Relaxed structures: P2/c ZnWO4(110) on R3m CsGeI3(11-20)

3 cells of ZnWO4(110) on 2 of CsGeI3(11-20), with [1-11] along [1-102]; the film is strained by −1.9% and −4.7% in the plane and +5.2% along its normal. The learned potential PET-MAD placed the film on the substrate, for up to three pairs of terminations. DFT then relaxed up to 6 Å on each side of the interface, with the rest of the substrate held and the rest of the film rigid, and the same atoms of each slab alone.

The interface (12 Cs, 12 Ge, 36 I, 120 O, 30 W and 30 Zn atoms), relaxed in r2SCAN+rVV10:
240
Lattice="0.2331 8.5009 0 -11.9106 0 0 0 0 60.48" pbc="T T F"
I -8.738 2.799 7.595
I -2.783 2.799 7.595
Ge -8.727 0.594 9.187
Ge -2.771 0.594 9.187
I -6.011 0.033 9.271
I -0.056 0.033 9.271
Cs -11.748 4.217 9.75
Cs -5.792 4.217 9.75
I -8.765 6.309 11.501
I -2.81 6.309 11.501
I -8.875 1.965 11.566
I -2.919 1.965 11.566
I -5.892 4.215 13.607
I 0.064 4.215 13.607
Ge -8.634 4.501 13.607
Ge -2.679 4.501 13.607
Cs -5.724 8.499 13.607
Cs 0.231 8.499 13.607
I -8.901 2.07 15.711
I -2.946 2.07 15.711
I -8.785 6.321 15.673
I -2.829 6.321 15.673
Ge -8.751 0.25 17.777
Ge -2.795 0.25 17.777
Cs -5.84 4.248 17.777
Cs 0.115 4.248 17.777
I -5.775 8.465 17.777
I 0.18 8.465 17.777
I -8.901 2.07 19.843
I -2.946 2.07 19.843
I -8.785 6.321 19.881
I -2.829 6.321 19.881
I -5.892 4.215 21.947
I 0.064 4.215 21.947
Ge -8.634 4.501 21.947
Ge -2.679 4.501 21.947
Cs -5.724 8.499 21.947
Cs 0.231 8.499 21.947
I -8.785 6.321 24.012
I -2.829 6.321 24.012
I -8.901 2.07 24.05
I -2.946 2.07 24.05
Ge -8.751 0.25 26.116
Ge -2.795 0.25 26.116
Cs -5.84 4.248 26.116
Cs 0.115 4.248 26.116
I -5.775 8.465 26.116
I 0.18 8.465 26.116
I -8.815 2.258 28.007
I -2.954 2.129 28.202
I -3.336 6.287 28.588
I -8.164 6.405 28.997
I -11.653 4.849 29.847
Cs -11.853 0.274 29.871
Ge -2.312 4.502 30.346
Cs -5.995 3.747 30.818
I -9.383 2.369 31.884
I -5.891 8.272 31.885
Ge -8.537 7.212 31.974
I -2.36 6.385 32.474
O -3.998 2.476 32.671
O -11.61 8.092 32.703
O -7.926 5.548 32.785
O -1.539 2.122 33.934
O -5.45 5.016 33.938
O -9.227 7.775 33.966
W -3.314 2.233 34.227
Zn -5.013 7.743 34.312
W -11.063 7.909 34.311
Zn -9.159 2.104 34.386
W -7.187 5.111 34.38
O -3.73 0.468 34.596
O -7.579 3.356 34.607
Zn -1.22 5.119 34.574
O -11.409 6.125 34.634
O -10.937 1.347 34.762
O -2.94 4.17 34.762
O -6.789 7.055 34.84
O -4.806 2.86 35.431
O -0.665 8.494 35.425
O -0.1 3.729 35.534
O -8.078 0.918 35.579
O -8.643 5.708 35.564
O -3.977 6.537 35.56
W -0.519 1.98 35.841
W -4.383 4.784 35.878
W -8.254 7.673 35.948
Zn -2.432 7.849 35.936
Zn -6.502 2.118 35.961
Zn -10.409 4.95 35.961
O -6.187 4.938 36.342
O -2.286 2.082 36.361
O -10.035 7.806 36.378
O -5.633 0.339 36.581
O -9.532 3.173 36.556
O -1.514 6.004 36.551
O -11.744 1.667 37.451
O -3.72 4.49 37.489
O -7.584 7.363 37.555
O -7.093 2.707 37.762
O -10.989 5.54 37.765
O -2.963 8.366 37.77
W -5.005 0 38.187
Zn -2.857 2.749 38.164
W -8.899 2.845 38.173
Zn -6.75 5.597 38.185
W -0.882 5.676 38.179
Zn -10.661 8.463 38.191
O -9.221 1.097 38.462
O -1.2 3.928 38.459
O -5.085 6.745 38.46
O -4.618 1.976 38.56
O -8.512 4.811 38.554
O -0.493 7.642 38.555
O -6.428 0.619 39.346
O -10.321 3.452 39.346
O -2.303 6.286 39.346
O -1.813 1.499 39.413
O -5.705 4.333 39.413
O -9.598 7.166 39.413
W -6.055 2.586 39.715
Zn -0.159 2.641 39.681
W -9.948 5.42 39.715
Zn -4.052 5.474 39.681
Zn -7.944 8.308 39.681
W -1.93 8.254 39.715
O -7.849 2.728 40.147
O -11.742 5.561 40.147
O -3.724 8.395 40.147
O -11.205 0.889 40.356
O -3.187 3.722 40.356
O -7.08 6.556 40.356
O -5.412 2.275 41.33
O -9.305 5.109 41.33
O -1.287 7.943 41.33
O -8.77 0.437 41.539
O -0.752 3.271 41.539
O -4.644 6.104 41.539
Zn -4.55 0.523 42.005
W -10.564 0.579 41.973
Zn -8.442 3.357 42.005
W -2.546 3.412 41.973
W -6.438 6.246 41.973
Zn -0.424 6.19 42.005
O -2.896 1.665 42.273
O -10.191 2.545 42.343
O -6.788 4.499 42.273
O -2.172 5.379 42.343
O -10.681 7.333 42.273
O -6.065 8.212 42.343
O -0.086 1.19 43.139
O -3.978 4.023 43.139
O -7.871 6.857 43.139
O -7.381 2.07 43.207
O -11.273 4.904 43.207
O -3.255 7.737 43.207
W -7.731 0.324 43.508
Zn -1.835 0.378 43.475
W -11.623 3.157 43.508
Zn -5.727 3.212 43.475
Zn -9.62 6.045 43.475
W -3.605 5.991 43.508
O -9.525 0.465 43.94
O -1.507 3.299 43.94
O -5.399 6.132 43.94
O -4.863 1.46 44.15
O -8.755 4.293 44.15
O -0.737 7.127 44.15
O -7.088 0.013 45.124
O -10.98 2.846 45.124
O -2.962 5.68 45.124
O -2.427 1.008 45.333
O -6.32 3.842 45.333
O -10.212 6.675 45.333
Zn -10.118 1.094 45.799
W -4.221 1.149 45.767
Zn -2.1 3.928 45.799
W -8.114 3.983 45.767
Zn -5.992 6.761 45.799
W -0.096 6.817 45.767
O -11.866 0.282 46.137
O -8.464 2.236 46.066
O -3.848 3.116 46.137
O -0.446 5.07 46.066
O -7.741 5.95 46.137
O -4.338 7.904 46.066
O -5.666 1.766 46.904
O -9.559 4.6 46.904
O -1.541 7.434 46.904
O -1.067 2.64 47
O -4.959 5.473 47
O -8.852 8.307 47
W -1.391 0.894 47.279
Zn -7.417 0.962 47.315
W -5.284 3.727 47.279
Zn -11.309 3.796 47.315
W -9.176 6.561 47.279
Zn -3.291 6.63 47.315
O -3.19 1.035 47.724
O -7.082 3.869 47.724
O -10.975 6.703 47.724
O -10.458 2.116 48.055
O -2.44 4.95 48.055
O -6.333 7.784 48.055
O -0.752 0.557 48.898
O -4.644 3.39 48.898
O -8.537 6.224 48.898
O -8.004 1.623 49.101
O 0.014 4.456 49.101
O -3.878 7.29 49.101
Zn -3.732 1.544 49.573
Zn -7.624 4.378 49.573
Zn -11.517 7.212 49.573
W -9.736 1.801 49.654
W -1.718 4.635 49.654
W -5.611 7.468 49.654
O -10.257 0.055 49.914
O -2.239 2.889 49.914
O -6.132 5.723 49.914
O -5.489 0.896 50.074
O -9.381 3.73 50.074
O -1.363 6.564 50.074
Zn -1.018 1.552 50.704
Zn -4.911 4.386 50.704
Zn -8.803 7.22 50.704
O -2.598 0.47 50.921
O -11.231 2.361 50.858
O -6.49 3.303 50.921
O -3.213 5.195 50.858
O -10.383 6.137 50.921
O -7.105 8.028 50.858
W -6.934 1.513 51.32
W -10.827 4.346 51.32
W -2.809 7.18 51.32
O -8.719 1.629 51.54
O -0.701 4.463 51.54
O -4.593 7.296 51.54
O -6.263 1.327 52.861
O -10.156 4.161 52.861
O -2.138 6.995 52.861

The strained slab of P2/c ZnWO4(110) alone (120 O, 30 W and 30 Zn atoms), relaxed in r2SCAN+rVV10:
180
Lattice="0.2331 8.5009 0 -11.9106 0 0 0 0 33.6" pbc="T T F"
O -4.007 2.408 6.673
O -7.9 5.242 6.673
O 0.118 8.075 6.673
O -1.56 2.091 7.993
O -5.452 4.925 7.993
O -9.345 7.758 7.993
W -3.342 2.212 8.215
W -7.235 5.045 8.215
W -11.127 7.879 8.215
O -3.793 0.425 8.609
O -7.685 3.258 8.608
O -11.578 6.092 8.609
O -10.965 1.36 8.683
O -2.947 4.193 8.683
O -6.84 7.027 8.683
Zn -9.261 2.163 8.826
Zn -1.243 4.997 8.826
Zn -5.136 7.831 8.826
O -4.794 2.823 9.465
O -8.687 5.657 9.465
O -0.669 8.49 9.465
O -8.045 0.828 9.623
O -0.027 3.662 9.623
O -3.92 6.496 9.623
W -0.55 1.918 9.885
W -4.443 4.752 9.885
W -8.335 7.585 9.885
Zn -6.55 2.171 9.965
Zn -10.443 5.005 9.965
Zn -2.425 7.838 9.965
O -2.284 2.097 10.43
O -6.176 4.93 10.43
O -10.069 7.764 10.43
O -5.643 0.324 10.643
O -9.535 3.157 10.643
O -1.517 5.991 10.643
O -11.731 1.605 11.48
O -3.713 4.439 11.48
O -7.606 7.272 11.48
O -7.091 2.683 11.819
O -10.983 5.517 11.819
O -2.965 8.351 11.819
Zn -2.868 2.757 12.221
Zn -6.76 5.591 12.221
Zn -10.653 8.425 12.221
W -8.89 2.821 12.26
W -0.873 5.655 12.26
W -4.765 8.488 12.26
O -9.211 1.072 12.53
O -1.192 3.905 12.53
O -5.085 6.739 12.53
O -4.617 1.955 12.629
O -8.51 4.788 12.629
O -0.492 7.622 12.629
O -6.431 0.601 13.404
O -10.323 3.435 13.404
O -2.305 6.268 13.404
O -1.815 1.481 13.472
O -5.708 4.315 13.472
O -9.6 7.149 13.472
Zn -0.162 2.623 13.74
Zn -4.054 5.457 13.74
Zn -7.947 8.29 13.74
W -6.058 2.569 13.773
W -9.95 5.402 13.773
W -1.932 8.236 13.773
O -7.852 2.71 14.205
O -11.744 5.543 14.205
O -3.726 8.377 14.205
O -11.208 0.871 14.415
O -3.19 3.705 14.415
O -7.082 6.538 14.415
O -5.415 2.258 15.389
O -9.307 5.091 15.389
O -1.289 7.925 15.389
O -8.772 0.419 15.597
O -0.754 3.253 15.597
O -4.646 6.087 15.597
W -10.566 0.561 16.032
W -2.548 3.394 16.032
W -6.441 6.228 16.032
Zn -4.552 0.506 16.064
Zn -8.445 3.339 16.064
Zn -0.427 6.173 16.064
O -2.898 1.648 16.331
O -6.791 4.481 16.331
O -10.683 7.315 16.331
O -10.193 2.527 16.401
O -2.175 5.361 16.401
O -6.067 8.195 16.401
O -0.088 1.172 17.198
O -3.981 4.006 17.198
O -7.873 6.839 17.198
O -7.383 2.052 17.265
O -11.276 4.886 17.265
O -3.258 7.72 17.265
Zn -1.837 0.36 17.534
Zn -5.73 3.194 17.534
Zn -9.622 6.028 17.534
W -7.733 0.306 17.567
W -11.626 3.139 17.567
W -3.608 5.973 17.567
O -9.527 0.447 17.999
O -1.509 3.281 17.999
O -5.402 6.114 17.999
O -4.865 1.442 18.208
O -8.758 4.275 18.208
O -0.74 7.109 18.208
O -10.983 2.828 19.182
O -2.965 5.662 19.182
O -6.857 8.496 19.182
O -2.429 0.99 19.391
O -6.322 3.824 19.391
O -10.214 6.658 19.391
W -4.224 1.132 19.825
W -8.116 3.965 19.825
W -0.098 6.799 19.825
Zn -10.12 1.077 19.857
Zn -2.102 3.91 19.857
Zn -5.995 6.744 19.857
O -8.466 2.218 20.125
O -0.448 5.052 20.125
O -4.341 7.886 20.125
O -11.868 0.265 20.195
O -3.85 3.098 20.195
O -7.743 5.932 20.195
O -5.668 1.749 20.963
O -9.561 4.582 20.963
O -1.543 7.416 20.963
O -1.069 2.622 21.059
O -4.962 5.456 21.059
O -8.854 8.289 21.059
W -1.394 0.876 21.337
W -5.286 3.71 21.337
W -9.179 6.543 21.337
Zn -7.419 0.945 21.373
Zn -11.312 3.778 21.373
Zn -3.293 6.612 21.373
O -3.192 1.018 21.783
O -7.085 3.851 21.783
O -10.977 6.685 21.783
O -10.461 2.099 22.114
O -2.443 4.932 22.114
O -6.335 7.766 22.114
O -0.754 0.539 22.957
O -4.647 3.373 22.957
O -8.539 6.206 22.957
O -8.006 1.605 23.159
O 0.012 4.439 23.159
O -3.881 7.272 23.159
Zn -3.734 1.527 23.632
Zn -7.627 4.36 23.632
Zn -11.519 7.194 23.632
W -9.739 1.783 23.712
W -1.721 4.617 23.712
W -5.613 7.45 23.712
O -10.26 0.038 23.972
O -2.242 2.871 23.972
O -6.134 5.705 23.972
O -5.491 0.879 24.132
O -9.384 3.712 24.132
O -1.366 6.546 24.132
Zn -1.02 1.534 24.762
Zn -4.913 4.368 24.762
Zn -8.805 7.202 24.762
O -11.233 2.343 24.917
O -3.215 5.177 24.917
O -7.107 8.011 24.917
O -2.6 0.452 24.98
O -6.493 3.286 24.98
O -10.385 6.119 24.98
W -6.937 1.495 25.379
W -10.829 4.329 25.379
W -2.811 7.162 25.379
O -8.721 1.611 25.598
O -0.703 4.445 25.598
O -4.596 7.279 25.598
O -6.266 1.31 26.919
O -10.158 4.143 26.919
O -2.14 6.977 26.919

The interface (12 Cs, 12 Ge, 36 I, 120 O, 30 W and 30 Zn atoms), relaxed in r2SCAN+rVV10:
240
Lattice="0.2331 8.5009 0 -11.9106 0 0 0 0 60.48" pbc="T T F"
I -8.738 2.799 7.85
I -2.783 2.799 7.85
Ge -8.727 0.594 9.441
Ge -2.771 0.594 9.441
I -6.011 0.033 9.526
I -0.056 0.033 9.526
Cs -11.748 4.217 10.005
Cs -5.792 4.217 10.005
I -8.875 1.965 11.821
I -2.919 1.965 11.821
I -8.765 6.309 11.756
I -2.81 6.309 11.756
I -5.892 4.215 13.862
I 0.064 4.215 13.862
Ge -8.634 4.501 13.862
Ge -2.679 4.501 13.862
Cs -5.724 8.499 13.862
Cs 0.231 8.499 13.862
I -8.785 6.321 15.928
I -2.829 6.321 15.928
I -8.901 2.07 15.966
I -2.946 2.07 15.966
Ge -8.751 0.25 18.032
Ge -2.795 0.25 18.032
Cs -5.84 4.248 18.032
Cs 0.115 4.248 18.032
I -5.775 8.465 18.032
I 0.18 8.465 18.032
I -8.901 2.07 20.098
I -2.946 2.07 20.098
I -8.785 6.321 20.135
I -2.829 6.321 20.135
I -5.892 4.215 22.201
I 0.064 4.215 22.201
Ge -8.634 4.501 22.201
Ge -2.679 4.501 22.201
Cs -5.724 8.499 22.201
Cs 0.231 8.499 22.201
I -8.901 2.07 24.305
I -2.946 2.07 24.305
I -8.785 6.321 24.267
I -2.829 6.321 24.267
Ge -8.751 0.25 26.371
Ge -2.795 0.25 26.371
Cs -5.84 4.248 26.371
Cs 0.115 4.248 26.371
I -5.775 8.465 26.371
I 0.18 8.465 26.371
I -2.85 5.909 28.142
I -8.901 2.171 28.453
I -8.663 6.369 28.506
I -2.905 1.897 28.611
Cs -6.105 0.109 30.121
Cs -11.491 8.48 30.262
Ge -2.64 4.691 30.553
I -11.785 4.4 30.717
I -5.822 4.149 31.007
Ge -8.538 4.525 31.131
I -2.874 7.146 31.705
I -8.472 7.055 32.486
O -8.659 3.801 33.006
O -0.514 7.561 33.722
O -10.203 1.505 33.849
O -4.603 2.139 33.784
O -1.924 4.63 33.807
O -5.376 7.744 33.782
W -9.586 3.102 34.368
Zn -3.229 3.376 34.411
Zn -6.859 6.593 34.447
W -1.504 6.251 34.51
Zn -11.509 0.321 34.553
W -5.428 0.792 34.646
O -10.991 4.09 34.759
O -7.118 1.195 34.936
O -2.253 1.792 35.105
O -6.275 4.833 35.08
O -3.018 6.912 35.08
O -10.137 7.373 35.19
O -8.65 3.119 35.884
O -0.612 5.976 36.028
O -4.644 0.481 36.218
O -3.805 4.229 36.217
O -11.789 1.374 36.285
O -7.649 7.088 36.264
W -1.679 1.548 36.747
Zn -11.487 4.37 36.701
W -5.593 4.438 36.659
Zn -7.677 1.609 36.823
W -9.446 7.17 36.767
Zn -3.498 7.288 36.948
O -5.976 2.699 36.96
O -9.342 0.652 37.126
O -1.311 3.513 37.115
O -9.806 5.427 37.068
O -5.215 6.375 37.114
O -1.766 8.313 37.085
O -3.141 2.164 37.877
O -10.445 3.021 37.948
O -7.029 4.998 37.862
O -10.916 7.801 37.897
O -6.591 0.227 38.009
O -2.438 5.871 38.002
Zn -4.917 1.395 38.197
Zn -8.775 4.181 38.242
Zn -0.74 6.977 38.215
W -10.771 1.278 38.272
W -2.753 4.12 38.275
W -6.644 6.971 38.28
O -0.653 1.436 38.706
O -4.554 4.264 38.666
O -8.438 7.071 38.717
O -7.91 2.454 38.918
O 0.105 5.264 38.926
O -3.802 8.123 38.929
O -10.101 0.979 39.879
O -2.083 3.813 39.879
O -5.976 6.646 39.879
O -5.441 1.974 40.088
O -9.333 4.808 40.088
O -1.315 7.642 40.088
W -7.235 2.116 40.522
W -11.127 4.949 40.522
W -3.109 7.783 40.522
Zn -1.221 2.061 40.554
Zn -5.113 4.894 40.554
Zn -9.006 7.728 40.554
O -7.585 0.369 40.822
O -11.477 3.203 40.822
O -3.459 6.036 40.822
O -2.969 1.249 40.892
O -6.861 4.082 40.892
O -10.754 6.916 40.892
O -8.667 2.727 41.688
O -0.649 5.561 41.688
O -4.542 8.394 41.688
O -0.159 0.774 41.756
O -4.052 3.607 41.756
O -7.944 6.441 41.756
Zn -10.416 1.915 42.024
Zn -2.398 4.749 42.024
Zn -6.291 7.582 42.024
W -4.402 1.861 42.057
W -8.294 4.694 42.057
W -0.276 7.528 42.057
O -6.196 2.002 42.49
O -10.088 4.836 42.49
O -2.07 7.669 42.49
O -9.552 0.163 42.699
O -1.534 2.997 42.699
O -5.426 5.83 42.699
O -3.759 1.55 43.673
O -7.651 4.383 43.673
O -11.544 7.217 43.673
O -11.009 2.545 43.882
O -2.991 5.379 43.882
O -6.883 8.213 43.882
Zn -6.789 2.631 44.348
W -0.892 2.687 44.316
Zn -10.681 5.465 44.348
W -4.785 5.52 44.316
Zn -2.663 8.299 44.348
W -8.677 8.354 44.316
O -1.242 0.94 44.616
O -5.135 3.773 44.616
O -9.027 6.607 44.616
O -8.537 1.82 44.686
O -0.519 4.653 44.686
O -4.411 7.487 44.686
O -10.343 0.464 45.482
O -5.727 1.345 45.55
O -2.325 3.298 45.482
O -9.62 4.178 45.55
O -6.217 6.131 45.482
O -1.602 7.012 45.55
Zn -4.074 2.486 45.818
Zn -7.966 5.32 45.818
Zn 0.052 8.153 45.818
W -9.97 2.432 45.851
W -1.952 5.265 45.851
W -5.844 8.099 45.851
O -11.764 2.573 46.283
O -3.746 5.407 46.283
O -7.638 8.24 46.283
O -3.209 0.734 46.493
O -7.102 3.568 46.493
O -10.994 6.401 46.493
O -9.288 2.094 47.448
O -1.27 4.928 47.448
O -5.163 7.761 47.448
O -0.753 0.278 47.677
O -4.646 3.112 47.677
O -8.538 5.946 47.677
W -2.541 0.428 48.096
W -6.434 3.262 48.096
W -10.326 6.095 48.096
Zn -8.43 0.357 48.179
Zn -0.412 3.191 48.179
Zn -4.305 6.024 48.179
O -6.738 1.51 48.383
O -10.63 4.343 48.383
O -2.612 7.177 48.383
O -2.16 2.373 48.526
O -6.053 5.206 48.526
O -9.945 8.04 48.526
O -3.994 1.035 49.252
O -11.273 1.86 49.302
O -7.886 3.868 49.252
O -3.255 4.693 49.302
O 0.132 6.702 49.252
O -7.147 7.527 49.302
Zn -5.681 0.09 49.499
Zn -9.573 2.924 49.499
Zn -1.555 5.757 49.499
W -11.662 0.141 49.673
W -3.644 2.975 49.673
W -7.536 5.808 49.673
O -1.535 0.335 50.15
O -8.562 1.302 50.234
O -5.428 3.169 50.15
O -0.543 4.135 50.234
O -9.32 6.002 50.15
O -4.436 6.969 50.234
O -3.045 2.716 51.299
O -6.937 5.55 51.299
O -10.83 8.383 51.299
O -6.194 0.334 51.409
O -10.086 3.168 51.409
O -2.068 6.002 51.409
W -7.751 1.037 51.796
W -11.644 3.871 51.796
W -3.626 6.705 51.796
Zn -2.06 1.174 51.977
Zn -5.952 4.008 51.977
Zn -9.845 6.841 51.977
O -7.244 2.612 52.549
O -11.136 5.445 52.549
O -3.119 8.279 52.549
O -0.688 2.571 52.61
O -4.58 5.405 52.61
O -8.473 8.239 52.61

The strained slab of P2/c ZnWO4(110) alone (120 O, 30 W and 30 Zn atoms), relaxed in r2SCAN+rVV10:
180
Lattice="0.2331 8.5009 0 -11.9106 0 0 0 0 33.6" pbc="T T F"
O -8.663 4.031 7.167
O -0.604 7.583 7.533
O -5.455 7.793 7.531
O -4.598 2.233 7.585
O -1.915 4.722 7.593
O -10.095 1.563 7.709
Zn -11.427 0.342 8.187
Zn -3.18 3.422 8.236
W -5.444 0.869 8.391
W -9.551 3.171 8.359
W -1.472 6.27 8.412
Zn -6.452 6.628 8.63
O -11.036 4.094 8.705
O -7.103 1.309 8.758
O -2.252 1.821 8.91
O -6.223 4.757 8.92
O -3.044 6.908 8.855
O -10.127 7.366 8.937
O -4.664 0.494 9.94
O -8.615 3.19 9.931
O -0.613 6.019 9.946
O -11.799 1.349 10.097
O -3.782 4.231 10.055
O -7.655 7.102 10.083
W -1.668 1.544 10.544
W -5.574 4.385 10.531
W -9.477 7.194 10.54
Zn -11.495 4.376 10.595
Zn -7.674 1.595 10.673
Zn -3.518 7.291 10.747
O -5.937 2.66 10.828
O -9.359 0.648 10.937
O -1.32 3.506 10.94
O -9.816 5.47 10.907
O -5.246 6.401 10.859
O -1.806 8.314 10.879
O -3.147 2.158 11.691
O -7.012 4.999 11.693
O -10.932 7.793 11.687
O -6.573 0.217 11.817
O -10.492 3.014 11.816
O -2.459 5.865 11.829
Zn -4.892 1.36 12.041
Zn -8.771 4.135 11.972
Zn -0.76 6.979 12.029
W -10.789 1.265 12.096
W -2.751 4.109 12.092
W -6.659 6.965 12.105
O -0.674 1.404 12.525
O -4.564 4.276 12.48
O -8.439 7.089 12.522
O -7.919 2.433 12.741
O 0.088 5.257 12.748
O -3.808 8.101 12.743
O -10.107 0.961 13.698
O -2.089 3.794 13.698
O -5.981 6.628 13.698
O -5.446 1.956 13.907
O -9.339 4.79 13.907
O -1.321 7.624 13.907
W -7.24 2.098 14.341
W -11.133 4.931 14.341
W -3.115 7.765 14.341
Zn -1.226 2.042 14.373
Zn -5.119 4.876 14.373
Zn -9.011 7.71 14.373
O -7.59 0.351 14.64
O -11.483 3.184 14.64
O -3.465 6.018 14.64
O -2.974 1.231 14.711
O -6.867 4.064 14.711
O -10.759 6.898 14.711
O -8.673 2.709 15.507
O -0.654 5.542 15.507
O -4.547 8.376 15.507
O -0.165 0.756 15.575
O -4.057 3.589 15.575
O -7.95 6.423 15.575
Zn -10.422 1.897 15.843
Zn -2.404 4.731 15.843
Zn -6.296 7.564 15.843
W -4.407 1.843 15.876
W -8.3 4.676 15.876
W -0.282 7.51 15.876
O -6.201 1.984 16.308
O -10.094 4.818 16.308
O -2.076 7.651 16.308
O -9.557 0.145 16.517
O -1.539 2.979 16.517
O -5.432 5.812 16.517
O -3.764 1.532 17.491
O -7.657 4.365 17.491
O -11.549 7.199 17.491
O -11.014 2.527 17.7
O -2.996 5.361 17.7
O -6.889 8.194 17.7
W -0.898 2.669 18.134
W -4.79 5.502 18.134
W -8.683 8.336 18.134
Zn -6.794 2.613 18.166
Zn -10.687 5.447 18.166
Zn -2.669 8.281 18.166
O -1.248 0.922 18.434
O -5.14 3.755 18.434
O -9.033 6.589 18.434
O -8.543 1.802 18.504
O -0.524 4.635 18.504
O -4.417 7.469 18.504
O -10.348 0.446 19.3
O -2.33 3.28 19.3
O -6.223 6.113 19.3
O -5.733 1.327 19.368
O -9.625 4.16 19.368
O -1.607 6.994 19.368
Zn -4.079 2.468 19.636
Zn -7.972 5.302 19.636
Zn 0.046 8.135 19.636
W -9.975 2.414 19.669
W -1.957 5.247 19.669
W -5.85 8.081 19.669
O -11.769 2.555 20.102
O -3.751 5.389 20.102
O -7.644 8.222 20.102
O -3.215 0.716 20.311
O -7.107 3.55 20.311
O -11 6.383 20.311
O -9.294 2.076 21.266
O -1.276 4.91 21.266
O -5.168 7.743 21.266
O -0.759 0.26 21.495
O -4.651 3.094 21.495
O -8.544 5.927 21.495
W -2.547 0.41 21.914
W -6.439 3.244 21.914
W -10.332 6.077 21.914
Zn -8.436 0.339 21.997
Zn -0.418 3.172 21.997
Zn -4.31 6.006 21.997
O -6.743 1.491 22.202
O -10.636 4.325 22.202
O -2.618 7.159 22.202
O -2.166 2.354 22.344
O -6.058 5.188 22.344
O -9.951 8.022 22.344
O -3.999 1.017 23.07
O -11.278 1.842 23.12
O -7.891 3.85 23.07
O -3.26 4.675 23.12
O 0.127 6.684 23.07
O -7.153 7.509 23.12
Zn -5.686 0.072 23.317
Zn -9.579 2.906 23.317
Zn -1.56 5.739 23.317
W -11.667 0.123 23.492
W -3.649 2.957 23.492
W -7.542 5.79 23.492
O -1.541 0.317 23.969
O -5.433 3.151 23.969
O -9.326 5.984 23.969
O -8.567 1.284 24.052
O -0.549 4.117 24.052
O -4.441 6.951 24.052
O -3.05 2.698 25.118
O -6.943 5.532 25.118
O -10.835 8.365 25.118
O -6.199 0.316 25.228
O -10.092 3.15 25.228
O -2.074 5.984 25.228
W -7.757 1.019 25.614
W -11.649 3.853 25.614
W -3.631 6.687 25.614
Zn -2.065 1.156 25.795
Zn -5.958 3.99 25.795
Zn -9.85 6.823 25.795
O -7.25 2.594 26.368
O -0.693 2.553 26.428
O -11.142 5.427 26.368
O -4.585 5.387 26.428
O -8.478 8.221 26.428
O -3.124 8.261 26.368
